Relaxed structures: amorphous Sb50Ge17Te24Se9

A learned potential made each cell by melting and quenching, and DFT then relaxed it at 0 K.

A cell of the glass, with its volume free (17 Ge, 50 Sb, 9 Se and 24 Te atoms), relaxed in r2SCAN+rVV10:
100
Lattice="14.5875 0 0 0 14.5875 0 0 0 14.5875" pbc="T T T"
Te 5.793 0.002 0.1
Ge 13.08 10.27 0.086
Sb 12.327 12.887 0.19
Ge 8.92 5.167 0.341
Sb 2.159 11.714 0.267
Sb 13.222 6.34 0.488
Ge 11.454 8.342 0.458
Sb 2 6.499 0.842
Sb 3.247 0.909 0.915
Sb 4.859 6.359 0.879
Te 4.561 10.446 0.858
Te 9.722 0.654 1.181
Te 0.108 2.568 1.198
Te 7.644 8.479 1.233
Ge 8.716 10.832 1.517
Sb 0.547 9.7 1.71
Sb 7.145 1.578 2.05
Sb 14.276 13.681 2.237
Ge 12.138 2.827 2.429
Sb 4.216 3.173 2.435
Se 10.992 8.089 2.824
Sb 1.56 4.427 2.87
Te 8.919 4.527 2.907
Sb 11.031 11.067 2.987
Ge 13.392 7.282 3.127
Te 6.993 12.044 3.077
Te 3.588 13.596 3.156
Ge 10.569 13.879 3.289
Se 12.661 0.439 3.888
Sb 6.449 5.477 3.889
Sb 14.161 11.331 3.921
Sb 5.048 9.742 4.144
Te 13.091 4.815 4.188
Te 3.029 7.477 4.301
Sb 5.568 0.175 4.805
Te 7.353 8.05 4.817
Sb 1.631 0.589 4.897
Sb 2.265 11.288 5.014
Se 8.982 14.572 5.036
Sb 3.819 2.432 5.271
Se 10.129 10.861 5.364
Ge 8.077 12.247 5.585
Te 10.439 6.463 6.039
Te 6.873 3.728 6.104
Sb 13.851 8.736 6.086
Se 11.016 2.687 6.195
Ge 1.919 8.941 6.185
Sb 1.43 4.815 6.486
Ge 2.321 13.32 6.758
Te 0.019 2.348 6.884
Sb 5.67 10.582 6.999
Te 13.134 13.1 6.997
Ge 10.275 0.532 7.195
Sb 4.941 6.468 7.261
Sb 9.391 4.252 7.472
Sb 8.891 8.332 7.508
Sb 4.894 13.378 7.473
Sb 13.705 6.243 7.601
Sb 3.657 8.945 8.288
Se 8.123 1.384 8.393
Sb 3.912 2.094 8.434
Sb 14.532 10.178 8.544
Sb 11.766 10.949 8.474
Sb 3.123 4.862 8.931
Sb 0.673 13.408 8.896
Te 7.214 6.636 9.009
Sb 8.552 12.538 8.951
Ge 1.292 1.489 9.07
Sb 12.477 4.041 9.599
Te 0.814 7.485 9.552
Te 10.884 8.194 9.795
Sb 11.88 1.115 9.868
Sb 7.475 10.149 10.264
Ge 9.314 1.651 10.485
Sb 3.395 11.729 10.463
Sb 10.946 12.647 10.679
Ge 6.871 13.716 10.738
Sb 5.204 1.288 10.948
Sb 0.345 3.243 10.989
Te 8.518 4.041 11.193
Te 5.25 5.892 11.505
Sb 11.445 5.941 11.637
Te 2.988 14.273 11.709
Sb 13.765 9.901 12.102
Sb 9.765 10.276 12.091
Sb 5.821 11.624 12.111
Se 8.529 0.157 12.216
Sb 14.143 6.948 12.223
Sb 13.031 1.573 12.46
Se 2.749 8.301 12.461
Ge 1.85 10.51 12.458
Te 14.224 13.602 12.761
Te 3.151 2.992 13.197
Sb 5.217 8.394 13.351
Ge 5.28 4.482 13.626
Sb 9.245 7.611 13.621
Ge 0.956 4.559 13.74
Sb 7.618 3.073 13.759
Se 8.736 11.957 14.026
Te 11.393 4.232 14.438

A cell of the glass, with its volume free (17 Ge, 50 Sb, 9 Se and 24 Te atoms), relaxed in r2SCAN+rVV10:
100
Lattice="14.7075 0 0 0 14.7075 0 0 0 14.7075" pbc="T T T"
Se 12.98 0.556 0.154
Sb 7.041 5.983 0.258
Sb 0.703 1.472 0.508
Ge 12.282 4.198 0.646
Te 11.306 6.613 0.649
Sb 2.685 7.247 0.716
Sb 6.985 13.478 1.025
Sb 4.151 2.627 1.399
Sb 1.645 10.761 1.549
Ge 6.891 2.548 1.622
Sb 4.232 12.538 1.843
Te 14.604 4.256 1.865
Se 5.743 9.519 1.938
Te 10.524 2.745 2.045
Se 10.58 13.147 2.009
Sb 8.036 10.993 2.059
Ge 12.344 11.488 2.285
Sb 12.374 0.218 2.622
Ge 8.398 4.32 2.703
Sb 8.339 7.097 2.775
Ge 14.674 12.565 2.769
Ge 1.079 0.146 2.861
Sb 12.18 7.727 3.141
Te 7.562 0.543 3.304
Sb 2.636 8.693 3.328
Sb 3.652 0.132 3.45
Te 3.436 4.152 3.64
Se 6.108 6.775 4.078
Ge 13.327 3.101 4.158
Sb 0.199 7.256 4.244
Sb 4.595 11.192 4.4
Sb 7.356 12.107 4.722
Te 11.304 5.62 4.816
Ge 12.314 10.396 4.818
Se 0.281 1.212 4.853
Se 8.198 3.614 5
Te 0.046 11.745 5.263
Ge 4.201 2.474 5.535
Te 9.463 8.485 5.585
Sb 0.354 4.688 5.682
Ge 6.585 1.496 5.796
Ge 6.995 5.508 5.912
Se 10.766 11.954 5.905
Sb 3.064 13.246 5.861
Sb 12.503 13.958 5.868
Te 11.075 1.857 6.211
Ge 7.872 10.236 6.629
Sb 13.723 8.528 6.65
Ge 12.996 5.944 6.868
Te 5.542 9.075 6.998
Te 5.555 13.819 7.142
Te 5.13 4.269 7.249
Sb 2.407 1.436 7.366
Sb 8.899 6.307 7.611
Te 2.77 7.045 7.713
Sb 13.076 2.493 8.07
Te 2.153 11.088 8.276
Ge 12.631 13.349 8.532
Te 8.898 14.421 8.558
Sb 1.449 3.742 8.948
Sb 0.785 8.605 9.002
Ge 8.813 10.569 8.955
Te 8.533 3.549 9.055
Sb 11.828 4.95 9.084
Sb 4.694 1.043 9.167
Sb 0.546 13.224 9.293
Ge 10.423 12.407 9.423
Sb 5.127 9.285 9.781
Se 12.568 0.658 9.943
Sb 3.682 5.433 9.876
Sb 7.107 7.019 9.887
Sb 6.656 11.742 9.951
Te 12.73 10.094 10.266
Sb 14.205 6.092 10.402
Sb 9.575 8.419 10.425
Te 3.605 13.582 10.631
Sb 9.675 0.942 10.95
Sb 6.874 4.071 11.241
Sb 0.88 2.166 11.334
Sb 14.198 12.227 11.806
Te 6.935 1.104 12.033
Sb 1.305 9.932 12.003
Te 2.57 6.765 12.106
Sb 12.663 7.906 12.112
Sb 10.36 13.009 12.064
Te 3.478 2.48 12.335
Sb 7.704 11.936 12.643
Sb 0.046 4.569 12.754
Sb 6.469 7.867 12.922
Te 3.832 10.918 13.021
Se 12.306 3.537 13.053
Sb 8.903 9.363 13.137
Sb 8.928 4.587 13.275
Sb 3.975 14.505 13.271
Te 1.359 13.624 13.96
Sb 8.622 1.848 14.323
Sb 14.579 8.865 14.292
Sb 4.373 5.021 14.4
Te 12.482 10.796 14.452
Ge 4.642 8.934 14.552

A cell of the glass, with its volume free (17 Ge, 50 Sb, 9 Se and 24 Te atoms), relaxed in r2SCAN+rVV10:
100
Lattice="14.7366 0 0 0 14.7366 0 0 0 14.7366" pbc="T T T"
Sb 8.697 10.83 0.091
Sb 10.93 12.718 0.095
Sb 5.346 1.977 0.516
Ge 6.792 6.228 0.566
Te 14.221 3.365 0.844
Sb 4.455 11.582 0.753
Te 12.99 7.054 0.86
Te 10.086 1.372 1.224
Ge 10.902 5.477 1.522
Sb 7.234 3.716 1.824
Ge 8.892 6.981 1.839
Se 7.599 13.468 1.908
Sb 4.961 7.68 2.028
Te 2.693 4.156 2.12
Se 3.316 13.582 2.063
Sb 9.918 9.445 2.321
Te 14.251 13.403 2.399
Se 1.074 8.698 2.744
Sb 13.185 9.29 2.663
Sb 5.669 0.264 2.889
Sb 14.385 5.407 3.039
Sb 5.125 5.103 3.337
Sb 0.093 1.291 3.587
Sb 11.509 0.748 3.667
Te 11.754 4.358 3.746
Te 10.99 12.632 3.81
Sb 3.01 1.934 3.962
Ge 8.377 12.651 4.022
Se 7.104 2.258 4.122
Ge 6.472 8.345 4.205
Ge 2.282 12.755 4.249
Te 8.271 6.386 4.33
Ge 8.196 10.153 4.269
Te 3.73 10.442 4.805
Te 12.437 7.804 4.978
Ge 1.31 9.335 5.042
Sb 14.316 11.315 5.64
Se 0.054 4.042 5.699
Se 3.325 6.023 5.673
Sb 9.173 3.387 5.763
Ge 2.422 3.777 5.874
Sb 7.564 14.378 5.941
Se 14.253 0.359 5.97
Te 3.647 14.389 6.056
Sb 10.193 0.788 6.324
Ge 1.6 7.425 6.587
Ge 12.244 9.935 6.782
Sb 8.672 9.766 6.949
Sb 6.102 8.318 6.974
Sb 14.148 6.165 7.43
Sb 6.874 12.01 7.379
Ge 1.382 14.508 7.367
Sb 6.903 3.734 7.494
Ge 4.312 10.398 7.527
Sb 10.092 6.663 7.587
Te 11.326 4.076 7.73
Te 0.897 11.988 8.024
Te 3.375 3.023 8.154
Te 11.101 12.601 8.382
Te 2.607 8.485 8.714
Te 13.502 8.82 8.994
Sb 12.512 0.223 9.061
Ge 8.22 5.443 9.064
Sb 8.021 1.653 9.181
Sb 1.654 1.137 9.716
Sb 1.03 5.104 9.692
Ge 11.199 7.75 9.752
Sb 6.715 7.455 9.928
Sb 4.71 14.454 9.915
Se 14.383 2.844 9.992
Sb 6.984 12.609 10.181
Sb 9.756 3.654 10.408
Sb 4.215 6.008 10.454
Sb 9.589 9.745 10.644
Te 5.085 10.518 10.67
Sb 14.58 13.577 10.786
Sb 11.927 11.516 10.888
Sb 5.907 2.036 11.076
Te 11.358 0.965 11.552
Te 11.861 5.919 11.559
Sb 2.122 11.608 11.57
Sb 14.564 6.752 11.822
Sb 10.008 13.271 12.115
Sb 3.057 8.048 12.164
Ge 3.599 13.709 12.22
Sb 7.469 7.3 12.844
Te 8.502 3.762 13.146
Te 4.838 4.752 13.069
Sb 14.386 0.307 13.232
Sb 0.833 4.387 13.182
Sb 9.93 8.732 13.298
Sb 5.447 9.298 13.275
Te 2.401 0.996 13.372
Sb 7.421 1.119 13.391
Se 5.445 13.142 13.646
Te 13.038 10.921 14.164
Sb 1.921 10.751 14.316
Sb 11.298 3.455 14.429
Sb 2.789 6.182 14.382
Ge 0.159 12.8 14.671

A cell of the glass, with its volume free (17 Ge, 50 Sb, 9 Se and 24 Te atoms), relaxed in r2SCAN+rVV10:
100
Lattice="14.7641 0 0 0 14.7641 0 0 0 14.7641" pbc="T T T"
Sb 4.205 1.243 0.047
Sb 11.251 6.418 0.225
Ge 0.896 11.004 0.214
Sb 0.885 2.283 0.32
Sb 6.382 7.208 0.449
Te 11.439 10.772 0.738
Te 12.411 14.583 0.821
Se 7.749 3.401 1.002
Se 2.387 12.7 0.95
Te 0.139 6.739 1.054
Sb 8.974 12.319 1.113
Sb 8.012 9.625 1.459
Sb 11.746 3.964 1.684
Sb 3.657 3.383 1.929
Sb 2.722 7.54 1.898
Sb 14.291 9.787 2.256
Te 5.399 10.207 2.301
Sb 9.572 1.558 2.359
Sb 0.824 0.355 2.566
Ge 6.166 4.008 2.719
Sb 7.023 0.322 2.849
Sb 14.419 4.37 2.764
Ge 6.841 6.342 2.983
Sb 9.528 6.497 3.246
Se 1.814 9.402 3.527
Te 13.546 12.191 3.613
Se 3.048 1.252 3.662
Sb 9.482 9.283 3.92
Sb 8.545 12.884 3.894
Sb 13.405 1.84 4.005
Sb 11.292 14.606 4.106
Te 2.609 5.28 4.303
Sb 13.427 6.437 4.547
Sb 6.049 11.622 4.633
Ge 9.188 2.957 4.68
Sb 5.422 7.604 4.896
Te 6.567 2.864 5.07
Sb 1.056 12.273 5.359
Ge 7.32 9.428 5.484
Sb 12.326 9.971 5.802
Sb 9.594 5.325 5.868
Sb 1.147 7.115 5.965
Sb 3.251 3.018 6.159
Ge 12.222 4.916 6.342
Te 10.159 1.153 6.415
Sb 12.928 2.312 6.793
Sb 6.346 5.95 7.132
Sb 0.161 10.062 7.066
Sb 10.889 12.105 7.143
Te 14.761 14.266 7.09
Se 3.7 0.407 7.438
Se 0.934 2.97 7.371
Sb 10.747 8.091 7.405
Sb 3.774 11.96 7.364
Te 3.746 9.126 7.535
Ge 7.572 9.99 7.903
Se 7.321 13.935 7.894
Te 4.056 4.811 8.394
Sb 0.968 5.579 8.469
Ge 5.927 1.139 8.56
Sb 12.745 6.34 8.607
Ge 6.019 8.185 8.633
Ge 6.18 11.953 8.594
Ge 13.001 12.97 8.593
Te 8.832 3.017 8.813
Sb 9.94 10.207 9.161
Ge 14.713 11.348 9.47
Ge 2.3 12.369 9.609
Ge 2.815 0.069 9.672
Sb 9.101 6.134 10.021
Ge 13.847 8.975 9.982
Te 12.37 0.323 10.081
Te 1.609 8.095 10.133
Sb 11.351 4.378 10.312
Sb 0.835 1.72 10.458
Sb 9.583 0.199 10.636
Se 4.897 0.433 10.882
Se 5.522 7.539 10.875
Sb 7.759 3.925 11.334
Sb 6.376 11.731 11.287
Te 2.167 3.917 11.543
Sb 3.557 11.006 11.532
Te 9.269 8.086 12.179
Te 9.886 12.642 12.322
Ge 6.667 9.118 12.39
Sb 4.68 2.958 12.542
Te 9.82 2.3 12.583
Te 12.861 5.416 12.692
Sb 14.428 11.735 12.673
Sb 0.795 7.207 12.837
Te 13.346 9.079 12.805
Te 0.746 0.194 12.933
Sb 3.533 13.318 13.385
Ge 12.098 12.656 13.795
Sb 8.569 5.766 13.958
Te 2.703 9.17 14.179
Sb 12.845 2.373 14.262
Te 4.243 5.364 14.301
Te 6.126 12.525 14.434
Sb 6.995 0.494 14.647

A cell of the glass, with its volume free (17 Ge, 50 Sb, 9 Se and 24 Te atoms), relaxed in r2SCAN+rVV10:
100
Lattice="14.6671 0 0 0 14.6671 0 0 0 14.6671" pbc="T T T"
Te 10.603 9.05 0.221
Ge 14.091 2.785 0.341
Te 3.284 8.71 0.392
Ge 4.913 5.175 0.484
Se 11.516 2.562 0.914
Sb 7.876 2.409 1.02
Ge 0.963 9.736 1.124
Sb 14.008 7.637 1.375
Se 2.697 13.027 1.374
Te 10.435 13.382 1.438
Ge 11.182 4.934 1.492
Ge 8.26 9.036 1.472
Ge 1.392 5.998 1.875
Sb 7.742 11.791 1.923
Sb 3.29 2.41 2.053
Sb 8.374 5.025 2.132
Sb 11.629 10.999 2.71
Ge 2.08 0.12 2.885
Sb 5.56 5.746 2.991
Te 14.074 0.156 3.054
Sb 0.779 3.689 3.088
Te 6.41 14.395 3.152
Te 5.418 10.431 3.308
Sb 1.26 10.844 3.614
Sb 12.752 5.047 3.757
Sb 2.84 7.285 3.752
Te 8.921 7.871 3.774
Sb 12.651 8.034 3.914
Ge 9.35 11.577 4.157
Sb 11.217 2.664 4.261
Sb 13.613 12.352 4.354
Te 4.669 3.709 4.739
Sb 8.58 3.701 4.729
Ge 0.547 8.448 4.69
Ge 5.398 12.616 4.846
Sb 2.885 13.487 5.225
Te 10.078 13.919 5.228
Sb 6.315 8.507 5.295
Sb 2.209 5.049 5.424
Sb 7.709 0.886 5.45
Sb 0.778 1.677 6.174
Sb 8.288 10.33 6.332
Se 4.047 9.613 6.762
Te 11.425 6.937 6.851
Te 11.203 2.199 7.057
Se 0.353 8.208 7.075
Te 12.169 10.793 7.057
Sb 6.856 12.67 7.195
Sb 1.231 11.674 7.268
Sb 4.244 0.051 7.534
Te 14.298 14.092 7.458
Sb 9.39 4.759 7.584
Sb 13.677 3.371 7.726
Sb 2.975 2.572 7.819
Sb 5.423 4.794 8.002
Ge 4.896 11.166 8.337
Te 7.279 2.682 8.403
Te 7.425 6.884 8.39
Sb 2.492 7.382 8.395
Sb 10.176 9.6 8.669
Ge 11.402 13.357 8.905
Ge 14.047 10.525 9.017
Ge 12.723 6.56 9.112
Sb 2.96 12.767 9.343
Sb 0.542 5.607 9.796
Se 9.481 11.96 9.836
Ge 0.438 14.626 10.016
Se 6.088 10.038 10.09
Te 10.862 1.063 10.253
Te 10.965 4.881 10.274
Sb 13.479 2.122 10.423
Sb 1.959 9.412 10.466
Sb 2.674 2.637 10.711
Sb 12.475 8.732 10.676
Te 13.425 12.602 10.733
Sb 4.38 5.073 10.771
Te 4.888 0.887 10.972
Sb 6.926 3.979 11.634
Sb 7.242 6.9 11.594
Ge 6.56 12.191 11.576
Sb 10.178 6.995 12.041
Sb 0.315 7.564 11.963
Sb 4.335 9.095 12.152
Sb 8.739 0.262 12.436
Sb 10.143 10.696 12.401
Se 13.712 4.304 13.097
Se 7.687 10.63 13.148
Te 4.506 11.623 13.306
Sb 11.003 13.362 13.342
Sb 9.708 2.796 13.549
Sb 1.662 13.368 13.629
Te 13.985 0.419 13.664
Sb 4.699 0.899 13.816
Te 14.568 11.046 13.815
Te 2.187 2.856 13.994
Ge 5.978 3.267 14.048
Sb 12.335 6.255 14.032
Sb 2.549 5.879 14.118
Se 6.919 14.143 14.166
Te 6.799 7.063 14.563

A cell of the glass, with its volume free (17 Ge, 50 Sb, 9 Se and 24 Te atoms), relaxed in r2SCAN+rVV10:
100
Lattice="14.6514 0 0 0 14.6514 0 0 0 14.6514" pbc="T T T"
Te 0.412 14.501 0.091
Te 7.536 3.393 0.192
Ge 3.778 4.651 0.29
Sb 0.406 10.27 0.443
Sb 6.775 0.064 0.644
Sb 1.059 4.223 0.603
Ge 10.831 9.354 0.689
Sb 1.871 7.888 0.852
Sb 2.531 1.454 1.124
Sb 12.206 11.738 1.06
Sb 9.42 5.131 1.37
Sb 10.136 0.585 1.541
Sb 6.828 8.309 1.524
Te 12.527 2.186 1.737
Sb 5.509 12.292 1.717
Ge 5.573 3.896 1.941
Sb 2.132 12.046 1.9
Te 12.4 7.236 2.106
Sb 8.338 12.015 2.778
Sb 13.57 9.723 2.853
Sb 11.026 13.064 3.237
Te 3.793 0.098 3.335
Sb 8.971 9.206 3.266
Te 3.544 9.977 3.313
Sb 6.312 6.063 3.369
Te 0.311 5.002 3.469
Ge 1.607 7.929 3.549
Sb 6.074 1.798 3.616
Sb 14.649 12.728 3.911
Ge 3.707 6.552 4.049
Te 9.148 2.103 4.075
Sb 11.255 3.943 4.135
Te 0.183 0.875 4.264
Sb 2.749 4.041 4.524
Se 7.072 9.156 5.049
Se 7.628 12.965 5.125
Te 9.824 6.252 5.488
Sb 1.946 11.537 5.829
Se 13.327 8.666 5.996
Se 12.529 2.711 6.122
Ge 6.242 5.767 6.206
Sb 5.397 3.065 6.263
Ge 1.091 8.217 6.256
Ge 7.959 10.936 6.347
Se 4.264 7.248 6.351
Se 10.226 10.227 6.49
Sb 3.624 13.867 6.463
Ge 1.314 0.603 6.664
Sb 12.283 6.444 6.933
Ge 4.316 9.958 6.986
Sb 11.845 13.967 6.983
Sb 8.184 3.012 7.056
Ge 2.354 4.572 7.157
Se 0.69 6.213 7.69
Sb 8.111 6.932 7.982
Ge 0.423 11.775 8.04
Se 1.506 2.496 8.13
Ge 14.283 14.081 8.116
Sb 7.966 0.357 8.236
Sb 11.125 3.412 8.196
Ge 11.295 11.584 8.195
Te 6.452 10.875 8.397
Te 4.297 4.981 9.099
Sb 13.339 10.047 9.087
Sb 10.668 0.667 9.247
Te 11.055 7.633 9.236
Se 3.338 9.394 9.197
Te 3.704 13.618 9.333
Sb 7.564 4.537 9.472
Ge 2.212 11.441 9.64
Sb 4.336 2.135 9.708
Te 13.48 4.05 9.798
Te 9.697 11.969 10.271
Te 6.993 1.403 10.655
Te 6.736 8.198 10.652
Sb 13.73 14.429 10.73
Ge 12.262 6.111 11.204
Te 9.812 4.87 11.35
Ge 2.857 6.121 11.548
Te 0.751 7.673 11.591
Sb 9.287 9.409 11.625
Sb 13.161 11.471 11.654
Te 5.481 12.293 11.918
Sb 13.231 2.305 12.055
Sb 1.618 14.209 12.112
Te 1.782 3.676 12.236
Sb 1.442 11.286 12.182
Sb 10.368 2.145 12.491
Sb 6.766 5.973 12.488
Sb 4.547 3.074 12.717
Sb 8.031 13.582 12.843
Te 12.194 8.943 13.032
Te 11.088 14.084 13.639
Sb 4.335 0.357 13.736
Sb 4.346 7.004 13.766
Sb 8.546 10.985 14.021
Sb 5.667 10.481 14.055
Sb 14.215 6.742 14.212
Sb 8.707 7.281 14.242
Sb 11.598 4.039 14.437
